Relaxed structures: Fm-3m VN(100) on Pnma NiSi(111)

9 cells of VN(100) on 2 of NiSi(111), with [013] along [01-1]; the film is strained by +2.3% and −1.8% in the plane and +0.1% along its normal. The learned potential PET-MAD placed the film on the substrate, for up to three pairs of terminations. DFT then relaxed up to 6 Å on each side of the interface, with the rest of the substrate held and the rest of the film rigid, and the same atoms of each slab alone.

The interface (54 N, 40 Ni, 40 Si and 54 V atoms), relaxed in r2SCAN+rVV10:
188
Lattice="-1.8169 6.2264 0 -10.3782 -6.2264 0 0 0 38.4" pbc="T T F"
Si -7.297 -3.519 7.54
Si -3.016 2.707 7.54
Si -9.075 -0.509 7.708
Si -2.977 -0.509 7.708
Si -11.414 0.235 7.72
Si -5.316 0.235 7.72
Ni -7.481 1.145 7.731
Ni -1.384 1.145 7.731
Ni -6.854 -1.359 7.981
Ni -2.573 4.868 7.981
Si -11.106 -2.794 8.11
Si -5.008 -2.794 8.11
Ni -8.95 -2.517 8.848
Ni -4.67 3.71 8.848
Ni -9.808 1.225 9.168
Ni -3.71 1.226 9.168
Si -7.549 1.576 9.912
Si -1.451 1.576 9.912
Ni -11.955 0.023 10.08
Ni -5.857 0.023 10.08
Si -7.253 -1.756 10.227
Si -2.973 4.47 10.227
Si -9.698 -0.771 10.262
Si -3.6 -0.771 10.262
Ni -11.099 -2.508 10.478
Ni -5.002 -2.508 10.478
Si -9.395 -4.035 10.625
Si -5.114 2.192 10.625
Ni -7.161 -3.737 11.398
Ni -2.88 2.489 11.398
Ni -8.01 0.007 11.632
Ni -1.912 0.007 11.632
Si -10.043 -5.916 12.36
Si -5.763 0.31 12.36
Ni -10.151 -1.217 12.571
Ni -4.054 -1.217 12.571
Si -5.462 -2.981 12.714
Si -1.182 3.246 12.714
Si -7.903 -1.977 12.774
Si -3.622 4.249 12.774
Ni -9.312 -3.74 12.917
Ni -5.031 2.486 12.917
Si -9.42 0.959 13.128
Si -3.322 0.959 13.128
Ni -7.157 1.278 13.83
Ni -1.071 1.25 13.865
Ni -6.178 -1.214 14.081
Ni -1.919 4.994 14.148
Si -3.934 -0.902 14.845
Si -10.061 -0.954 14.887
Ni -8.346 -2.47 15.049
Ni -4.038 3.79 15.081
Si -9.719 -4.285 15.224
Si -6.089 -3.19 15.232
Si -5.467 2.053 15.226
Si -1.808 2.988 15.286
Ni -3.21 1.206 15.427
Ni -9.29 1.26 15.389
Si -7.606 -0.27 15.508
Si -1.459 -0.277 15.738
Ni -5.373 0.065 16.326
Ni -4.42 -2.394 16.549
Ni -11.418 -0.062 16.473
Ni -10.496 -2.501 16.667
Si -8.252 -1.933 17.303
Si -3.906 4.005 17.369
Ni -6.507 -3.474 17.453
Ni -2.205 2.424 17.523
Si -10.491 -4.566 17.625
Ni -7.626 0.247 17.683
Si -3.637 0.595 17.729
Si -9.805 1.161 17.679
Si -6.105 1.878 17.8
Si -5.954 -1.356 18.111
Ni -1.392 -0.13 18.111
Ni -9.834 -0.85 18.539
Si -1.521 4.392 18.475
Ni -9.08 -3.362 18.794
Ni -3.729 -1.5 18.753
Ni -4.242 2.402 18.916
N -1.579 4.258 20.31
N -9.823 0.111 20.359
N -1.597 0.198 20.36
N -9.9 -3.958 20.477
N -3.793 -1.832 20.617
N -7.685 2.284 20.568
V -7.753 -4.085 20.749
N -7.814 -1.901 20.712
V -5.734 -1.662 20.692
V -11.771 0.122 20.679
V -7.885 0.2 20.67
N -5.732 0.22 20.662
V -3.584 0.262 20.693
V -1.57 2.107 20.673
N -3.636 2.339 20.671
V -3.671 4.504 20.697
V -9.888 -1.929 20.761
V -5.827 2.076 20.784
V -9.734 0.201 22.544
V -1.658 0.324 22.507
V -1.439 4.415 22.452
V -10.036 -3.944 22.567
V -7.902 -1.713 22.623
N -11.808 0.213 22.64
V -7.681 2.287 22.622
V -3.519 2.404 22.627
N -3.53 4.456 22.632
N -7.927 -3.954 22.669
N -9.849 -1.884 22.716
N -5.848 -1.93 22.739
V -3.818 -1.759 22.69
V -5.645 0.094 22.693
N -7.702 0.26 22.68
N -3.667 0.29 22.675
N -5.623 2.287 22.7
N -1.584 2.362 22.67
N -1.658 0.209 24.649
N -1.514 4.3 24.622
N -9.942 -4.022 24.664
N -7.863 -1.918 24.711
N -3.778 -1.898 24.709
N -5.748 0.108 24.718
N -9.806 0.166 24.659
V -3.737 0.154 24.727
N -7.675 2.199 24.705
N -3.639 2.286 24.702
V -3.535 4.356 24.744
V -7.915 -4.018 24.779
V -5.887 -2.053 24.821
V -9.899 -2.01 24.796
V -11.831 0.043 24.82
V -7.799 0.117 24.778
V -5.641 2.116 24.801
V -1.631 2.223 24.8
N -9.984 -5.856 26.734
V -9.913 -3.78 26.734
N -7.88 -3.78 26.734
N -9.841 -1.705 26.734
V -7.808 -1.705 26.734
N -5.776 -1.705 26.734
V -3.743 -1.705 26.734
V -9.769 0.371 26.734
N -7.736 0.371 26.734
V -5.704 0.371 26.734
N -3.671 0.371 26.734
V -1.639 0.371 26.734
V -7.664 2.446 26.734
N -5.632 2.446 26.734
V -3.599 2.446 26.734
N -1.567 2.446 26.734
N -3.527 4.522 26.734
V -1.495 4.522 26.734
N -9.908 -3.781 28.766
N -7.803 -1.706 28.766
N -3.738 -1.706 28.766
N -9.764 0.369 28.766
N -5.699 0.369 28.766
N -1.634 0.369 28.766
N -7.66 2.445 28.766
N -3.595 2.445 28.766
N -1.49 4.52 28.766
V -9.98 -5.857 28.875
V -7.876 -3.782 28.875
V -9.837 -1.706 28.875
V -5.772 -1.706 28.875
V -7.732 0.369 28.875
V -3.667 0.369 28.875
V -5.628 2.445 28.875
V -1.563 2.445 28.875
V -3.524 4.52 28.875
V -9.914 -3.785 30.676
V -7.81 -1.709 30.676
V -3.745 -1.709 30.676
V -9.77 0.366 30.676
V -5.705 0.366 30.676
V -1.64 0.366 30.676
V -7.666 2.442 30.676
V -3.601 2.442 30.676
V -1.497 4.517 30.676
N -9.982 -5.857 30.92
N -7.878 -3.781 30.92
N -9.838 -1.706 30.92
N -5.773 -1.706 30.92
N -7.734 0.369 30.92
N -3.669 0.369 30.92
N -5.63 2.445 30.92
N -1.565 2.445 30.92
N -3.525 4.52 30.92

The strained slab of Fm-3m VN(100) alone (54 N and 54 V atoms), relaxed in r2SCAN+rVV10:
108
Lattice="-1.8169 6.2264 0 -10.3782 -6.2264 0 0 0 24" pbc="T T F"
N -9.836 -3.655 6.748
N -1.626 0.575 6.74
N -3.706 -1.585 6.786
N -7.777 -1.494 6.77
N -5.631 0.56 6.762
N -7.654 2.632 6.773
N -1.448 4.691 6.822
N -9.739 0.506 6.943
N -3.564 2.615 6.945
V -10.022 -5.666 7.064
V -7.802 -3.53 7.069
V -9.783 -1.645 7.074
V -5.763 -1.446 7.06
V -3.591 0.441 7.057
V -7.649 0.59 7.083
V -5.683 2.599 7.061
V -1.476 2.656 7.082
V -3.467 4.777 7.087
V -1.635 0.379 8.841
V -9.903 -3.63 8.866
V -7.79 -1.683 8.854
V -3.708 -1.53 8.884
V -9.737 0.538 8.949
V -5.699 0.457 8.871
V -7.656 2.458 8.88
V -1.487 4.562 8.926
N -9.976 -5.748 8.966
N -7.867 -3.681 9.013
N -9.829 -1.57 8.99
N -5.754 -1.625 8.967
N -7.716 0.414 8.997
N -3.659 0.508 8.988
N -1.542 2.496 8.984
N -5.627 2.571 8.967
V -3.583 2.563 8.953
N -3.508 4.599 9.022
N -9.865 -3.604 10.981
N -7.771 -1.514 10.97
N -3.706 -1.527 10.987
N -5.666 0.537 10.982
N -1.61 0.547 10.961
N -9.75 0.561 11.018
N -7.638 2.604 10.983
N -3.575 2.643 11.021
N -1.466 4.667 11.007
V -9.953 -5.618 11.104
V -7.829 -3.483 11.147
V -9.791 -1.471 11.102
V -5.725 -1.502 11.096
V -7.702 0.556 11.087
V -3.638 0.625 11.111
V -1.523 2.592 11.066
V -5.605 2.676 11.104
V -3.486 4.808 11.141
N -9.993 -5.91 13.043
V -9.921 -3.835 13.043
N -7.888 -3.835 13.043
N -9.849 -1.76 13.043
V -7.816 -1.76 13.043
N -5.784 -1.76 13.043
V -3.751 -1.76 13.043
V -9.777 0.316 13.043
N -7.745 0.316 13.043
V -5.712 0.316 13.043
N -3.679 0.316 13.043
V -1.647 0.316 13.043
V -7.673 2.391 13.043
N -5.64 2.391 13.043
V -3.608 2.391 13.043
N -1.575 2.391 13.043
N -3.536 4.467 13.043
V -1.503 4.467 13.043
N -9.916 -3.836 15.075
N -7.812 -1.761 15.075
N -3.747 -1.761 15.075
N -9.772 0.315 15.075
N -5.707 0.315 15.075
N -1.642 0.315 15.075
N -7.668 2.39 15.075
N -3.603 2.39 15.075
N -1.499 4.465 15.075
V -9.989 -5.912 15.184
V -7.884 -3.837 15.184
V -9.845 -1.761 15.184
V -5.78 -1.761 15.184
V -7.741 0.314 15.184
V -3.676 0.314 15.184
V -5.636 2.39 15.184
V -1.571 2.39 15.184
V -3.532 4.465 15.184
V -9.922 -3.84 16.985
V -7.818 -1.764 16.985
V -3.753 -1.764 16.985
V -9.779 0.311 16.985
V -5.714 0.311 16.985
V -1.649 0.311 16.985
V -7.674 2.387 16.985
V -3.609 2.387 16.985
V -1.505 4.462 16.985
N -9.991 -5.912 17.229
N -7.886 -3.836 17.229
N -9.847 -1.761 17.229
N -5.782 -1.761 17.229
N -7.742 0.315 17.229
N -3.677 0.314 17.229
N -5.638 2.39 17.229
N -1.573 2.39 17.229
N -3.534 4.465 17.229

The interface (54 N, 40 Ni, 40 Si and 54 V atoms), relaxed in r2SCAN+rVV10:
188
Lattice="-1.8169 6.2264 0 -10.3782 -6.2264 0 0 0 38.4" pbc="T T F"
Ni -9.456 0.942 7.483
Ni -3.358 0.942 7.483
Si -7.289 1.406 7.772
Si -1.191 1.406 7.772
Si -9.49 -1.181 7.959
Si -3.392 -1.181 7.959
Si -7.159 -1.802 8.101
Ni -11.68 -0.158 8.092
Ni -5.582 -0.158 8.092
Si -2.879 4.424 8.101
Si -9.272 -4.088 8.429
Ni -11.074 -2.674 8.354
Ni -4.977 -2.674 8.354
Si -4.991 2.139 8.429
Ni -7.065 -3.776 9.29
Ni -2.784 2.45 9.29
Ni -7.956 -0.041 9.5
Ni -1.859 -0.041 9.5
Si -10.022 -5.918 10.251
Si -5.741 0.308 10.251
Ni -10.119 -1.226 10.397
Ni -4.021 -1.226 10.397
Si -5.419 -2.979 10.609
Si -7.876 -2.02 10.613
Si -1.138 3.247 10.609
Si -3.595 4.207 10.613
Ni -9.286 -3.768 10.781
Ni -5.005 2.459 10.781
Si -9.393 0.918 10.971
Si -3.295 0.918 10.971
Ni -7.161 1.245 11.725
Ni -1.063 1.245 11.725
Ni -6.186 -1.236 11.988
Ni -1.905 4.991 11.988
Si -10.043 -0.939 12.696
Si -3.946 -0.939 12.696
Ni -8.334 -2.466 12.907
Ni -4.054 3.76 12.907
Si -9.743 -4.23 13.05
Si -5.462 1.997 13.05
Si -6.086 -3.226 13.109
Si -1.805 3 13.109
Ni -9.312 1.237 13.252
Ni -3.214 1.237 13.252
Si -7.603 -0.291 13.464
Si -1.505 -0.291 13.464
Ni -11.436 0.024 14.165
Ni -5.342 0.004 14.232
Ni -10.469 -2.448 14.416
Ni -4.399 -2.462 14.51
Si -8.212 -2.146 15.191
Si -4 4.066 15.254
Ni -6.506 -3.682 15.415
Ni -2.278 2.526 15.378
Si -10.36 -4.426 15.53
Si -3.653 0.728 15.616
Si -9.753 0.791 15.556
Si -6.099 1.747 15.606
Ni -7.507 -0.021 15.748
Ni -1.384 0.044 15.661
Si -1.531 4.703 15.846
Si -5.782 -1.524 16.133
Ni -9.637 -1.174 16.696
Ni -8.681 -3.696 16.866
Ni -3.557 -1.214 16.901
Ni -4.429 2.5 17.011
Ni -10.808 -4.737 17.735
Si -6.421 -3.53 17.747
Si -2.246 2.943 17.688
Ni -6.505 1.182 17.839
Si -1.82 -0.132 17.889
Ni -1.528 5.185 18
Si -7.959 -0.511 18.107
Si -4.344 0.548 18.233
Si -10.372 0.614 18.183
Si -10.31 -2.639 18.352
Ni -5.725 -1.353 18.502
Si -5.886 3.186 18.739
Ni -3.794 4.127 18.846
Ni -8.114 -2.692 18.987
N -3.875 0.792 19.949
N -5.873 2.885 20.54
N -5.975 -1.25 20.61
N -3.743 4.883 20.618
N -10.254 -5.411 20.725
N -1.775 2.849 20.741
V -10.168 -3.488 20.831
N -8.125 -3.306 20.771
N -10.02 -1.222 20.847
V -3.946 -1.076 20.766
V -10.002 0.801 20.82
V -5.767 0.795 20.78
V -1.982 0.784 20.801
N -7.92 0.861 20.771
V -3.728 2.653 20.835
V -1.675 5.124 20.819
V -6.184 -3.481 20.882
V -7.957 -1.019 20.901
V -5.859 2.742 22.588
V -3.721 5.08 22.65
N -3.93 -1.307 22.723
V -5.962 -1.133 22.663
V -3.9 0.759 22.675
V -1.85 2.703 22.713
V -10.109 -5.535 22.758
N -10.144 -3.353 22.808
V -8.033 -3.304 22.802
N -6.01 -3.241 22.825
V -10.197 -1.242 22.755
N -8.036 -1.234 22.845
N -9.985 0.824 22.841
N -5.944 0.805 22.797
N -1.835 0.782 22.804
V -8.056 0.932 22.832
N -3.86 2.877 22.779
N -1.769 4.863 22.805
N -10.254 -5.388 24.842
N -8.146 -3.424 24.847
N -9.989 -1.27 24.844
N -5.932 -1.177 24.802
N -3.88 0.749 24.772
N -5.874 2.891 24.787
N -1.8 2.895 24.831
N -3.751 4.94 24.811
V -10.193 -3.188 24.902
V -6.161 -3.202 24.926
V -7.865 -1.386 24.883
V -3.966 -1.416 24.938
V -10.06 0.656 24.913
N -7.939 0.832 24.881
V -1.947 0.83 24.95
V -5.799 0.955 24.942
V -3.802 2.805 24.926
V -1.675 5.002 24.914
V -10.209 -5.415 26.888
N -10.137 -3.339 26.888
V -8.104 -3.34 26.888
N -6.072 -3.34 26.888
V -10.065 -1.264 26.888
N -8.033 -1.264 26.888
V -6 -1.264 26.888
N -3.967 -1.264 26.888
N -9.993 0.811 26.888
V -7.961 0.811 26.888
N -5.928 0.811 26.888
V -3.896 0.811 26.888
N -1.863 0.811 26.888
V -5.856 2.887 26.888
N -3.824 2.887 26.888
V -1.791 2.887 26.888
V -3.752 4.962 26.888
N -1.719 4.962 26.888
N -10.204 -5.416 28.92
N -8.1 -3.341 28.92
N -10.06 -1.265 28.92
N -5.995 -1.265 28.92
N -7.956 0.81 28.92
N -3.891 0.81 28.92
N -5.852 2.885 28.92
N -1.787 2.885 28.92
N -3.747 4.961 28.92
V -10.133 -3.341 29.029
V -6.068 -3.341 29.029
V -8.028 -1.266 29.029
V -3.963 -1.266 29.029
V -9.989 0.81 29.029
V -5.924 0.81 29.029
V -1.859 0.81 29.029
V -3.82 2.885 29.029
V -1.715 4.961 29.029
V -10.21 -5.42 30.83
V -8.106 -3.344 30.83
V -10.067 -1.269 30.83
V -6.002 -1.269 30.83
V -7.962 0.807 30.83
V -3.897 0.807 30.83
V -5.858 2.882 30.83
V -1.793 2.882 30.83
V -3.754 4.958 30.83
N -10.135 -3.341 31.074
N -6.07 -3.341 31.074
N -8.03 -1.265 31.074
N -3.965 -1.266 31.074
N -9.991 0.81 31.074
N -5.926 0.81 31.074
N -1.861 0.81 31.074
N -3.822 2.885 31.074
N -1.717 4.961 31.074

The interface (54 N, 40 Ni, 40 Si and 54 V atoms), relaxed in r2SCAN+rVV10:
188
Lattice="-1.8169 6.2264 0 -10.3782 -6.2264 0 0 0 38.4" pbc="T T F"
Ni -8.777 -2.72 7.334
Ni -4.497 3.507 7.334
Ni -9.526 1.095 7.73
Ni -3.429 1.095 7.73
Si -7.372 1.474 8.093
Si -1.274 1.474 8.093
Si -7.139 -1.815 8.448
Si -9.616 -0.974 8.393
Si -3.518 -0.974 8.393
Si -2.858 4.412 8.448
Ni -11.773 -0.115 8.461
Ni -5.676 -0.114 8.461
Ni -11.08 -2.628 8.749
Ni -4.982 -2.628 8.749
Si -9.352 -4.158 8.885
Si -5.072 2.069 8.885
Ni -7.066 -3.778 9.686
Ni -2.785 2.448 9.686
Ni -7.985 -0.042 9.814
Ni -1.888 -0.042 9.814
Si -10.041 -5.943 10.651
Si -5.761 0.284 10.651
Ni -10.118 -1.222 10.79
Ni -4.02 -1.222 10.79
Si -5.418 -2.979 10.986
Si -7.874 -2.006 10.979
Si -1.138 3.248 10.986
Si -3.593 4.221 10.979
Ni -9.283 -3.766 11.159
Ni -5.003 2.46 11.159
Si -9.387 0.916 11.349
Si -3.289 0.916 11.349
Ni -7.167 1.246 12.105
Ni -1.069 1.246 12.105
Ni -6.188 -1.239 12.373
Ni -1.907 4.987 12.373
Si -10.043 -0.939 13.079
Si -3.946 -0.939 13.079
Ni -8.334 -2.466 13.29
Ni -4.054 3.76 13.29
Si -9.743 -4.23 13.433
Si -5.462 1.997 13.433
Si -6.086 -3.226 13.492
Si -1.805 3 13.492
Ni -9.312 1.237 13.636
Ni -3.214 1.237 13.636
Si -1.503 -0.29 13.835
Si -7.62 -0.304 13.885
Ni -5.356 0.013 14.537
Ni -11.43 0.013 14.612
Ni -4.357 -2.483 14.808
Ni -10.495 -2.446 14.825
Si -3.892 4.095 15.552
Si -8.322 -2.158 15.688
Ni -6.574 -3.723 15.776
Ni -2.194 2.563 15.798
Si -10.329 -4.437 15.941
Si -3.663 0.819 15.888
Si -9.742 0.701 16.04
Si -6.144 1.746 15.996
Ni -7.533 -0.022 16.149
Ni -1.4 0.022 16.078
Si -5.828 -1.555 16.184
Si -1.454 4.738 16.444
Ni -3.509 -1.161 17.004
Ni -4.399 2.573 17.223
Ni -8.642 -3.69 17.416
Ni -9.546 -1.134 17.523
Si -6.481 -3.322 18.123
Ni -0.41 1.265 18.106
Si -2.241 2.795 18.159
Ni -5.681 -1.091 18.305
Ni -6.568 1.317 18.258
Si -1.851 -0.44 18.375
Si -4.243 0.627 18.422
Si -5.937 3.525 18.596
Ni -11.839 -1.186 18.715
Si -10.421 0.697 18.691
Si -7.75 -0.628 18.803
Si -10.252 -2.933 18.856
N -9.996 1.037 20.443
N -10.038 -3.015 20.61
N -7.934 -0.977 20.57
N -1.663 5.223 20.734
N -3.848 3.225 20.772
V -10.344 -5.339 20.905
V -7.889 -3.227 20.86
N -5.935 -2.996 20.919
N -5.849 1.143 20.908
V -7.96 1.188 20.894
N -1.832 1.169 20.876
V -1.948 3.312 20.898
V -9.943 -1.012 20.96
V -1.922 -0.969 20.951
N -3.876 -0.898 20.973
V -5.753 -0.738 20.954
V -3.756 1.177 20.987
V -5.753 3.021 21.014
V -8.059 -0.869 22.633
V -9.902 1.268 22.631
V -9.992 -2.835 22.677
N -10.088 -4.959 22.845
V -6.146 -3.11 22.845
V -3.733 3.247 22.81
V -1.704 5.398 22.83
N -8.074 -2.934 22.857
N -6.02 -1.013 22.923
N -10.034 -0.811 22.913
V -1.673 1.011 22.876
N -7.883 1.111 22.906
N -1.702 3.236 22.878
N -1.927 -0.957 22.965
V -4.036 -0.79 22.957
V -5.809 1.06 22.985
N -3.775 1.208 22.957
N -5.809 3.242 22.979
N -6.065 -3.088 24.945
N -10.087 -2.941 24.881
N -7.953 -0.95 24.89
N -1.759 1.128 24.945
N -9.949 1.218 24.853
N -3.801 3.229 24.928
N -1.637 5.337 24.91
V -10.076 -5.021 24.99
V -8.06 -2.906 25.028
V -5.85 -1.047 24.962
V -9.997 -0.835 25.012
N -3.849 -0.833 24.977
V -8.036 1.002 25.015
N -5.882 1.139 24.993
V -3.772 1.304 25.015
V -1.718 3.184 24.999
V -5.937 3.379 24.989
V -3.588 5.143 25.02
N -10.152 -5.069 26.981
V -10.08 -2.993 26.981
N -8.047 -2.993 26.981
V -6.015 -2.993 26.981
N -10.008 -0.918 26.981
V -7.976 -0.918 26.981
N -5.943 -0.918 26.981
V -3.91 -0.918 26.981
N -1.878 -0.918 26.981
V -9.936 1.158 26.981
N -7.904 1.158 26.981
V -5.871 1.158 26.981
N -3.839 1.157 26.981
V -1.806 1.157 26.981
N -5.799 3.233 26.981
V -3.767 3.233 26.981
N -1.734 3.233 26.981
V -1.662 5.308 26.981
N -10.075 -2.995 29.014
N -6.01 -2.995 29.014
N -7.971 -0.919 29.014
N -3.906 -0.919 29.014
N -9.932 1.156 29.014
N -5.867 1.156 29.014
N -1.802 1.156 29.014
N -3.762 3.232 29.014
N -1.658 5.307 29.014
V -10.148 -5.07 29.122
V -8.043 -2.995 29.122
V -10.004 -0.919 29.122
V -5.939 -0.919 29.122
V -1.874 -0.919 29.122
V -7.9 1.156 29.122
V -3.835 1.156 29.122
V -5.795 3.231 29.122
V -1.73 3.231 29.122
V -10.082 -2.998 30.923
V -6.016 -2.998 30.923
V -7.977 -0.923 30.923
V -3.912 -0.923 30.923
V -9.938 1.153 30.923
V -5.873 1.153 30.923
V -1.808 1.153 30.923
V -3.768 3.228 30.923
V -1.664 5.304 30.923
N -10.15 -5.07 31.167
N -8.045 -2.995 31.167
N -10.006 -0.919 31.167
N -5.941 -0.919 31.167
N -1.876 -0.919 31.167
N -7.902 1.156 31.167
N -3.837 1.156 31.167
N -5.797 3.232 31.167
N -1.732 3.232 31.167
